Relaxed crystal structures

Ga2V4O9 (C2/c), relaxed in r2SCAN+U:
{"group": "C2/c", "cell": {"a": 8.75, "b": 5.021, "c": 13.68, "beta": 90.66}, "sites": [["Ga", "8f", 0.0005, 0.0048, 0.1468], ["V", "8f", 0.1652, 0.4918, 0.8135], ["V", "8f", 0.1646, 0.4995, 0.517], ["O", "4e", 0, 0.3004, 0.25], ["O", "8f", 0.0105, 0.3384, 0.9156], ["O", "8f", 0.1514, 0.1473, 0.7529], ["O", "8f", 0.1656, 0.2014, 0.4157], ["O", "8f", 0.179, 0.1506, 0.0842]]}

K2V3O8 (P-1), relaxed in r2SCAN+U:
{"group": "P-1", "cell": {"a": 5.233, "b": 5.295, "c": 8.235, "alpha": 87.92, "beta": 88.08, "gamma": 64.42}, "sites": [["K", "2i", 0.2701, 0.2738, 0.3196], ["V", "1a", 0, 0, 0], ["V", "2i", 0.3685, 0.3601, 0.8235], ["O", "2i", 0.2172, 0.219, 0.963], ["O", "2i", 0.2338, 0.72, 0.8408], ["O", "2i", 0.256, 0.7958, 0.1607], ["O", "2i", 0.2975, 0.2972, 0.6403]]}
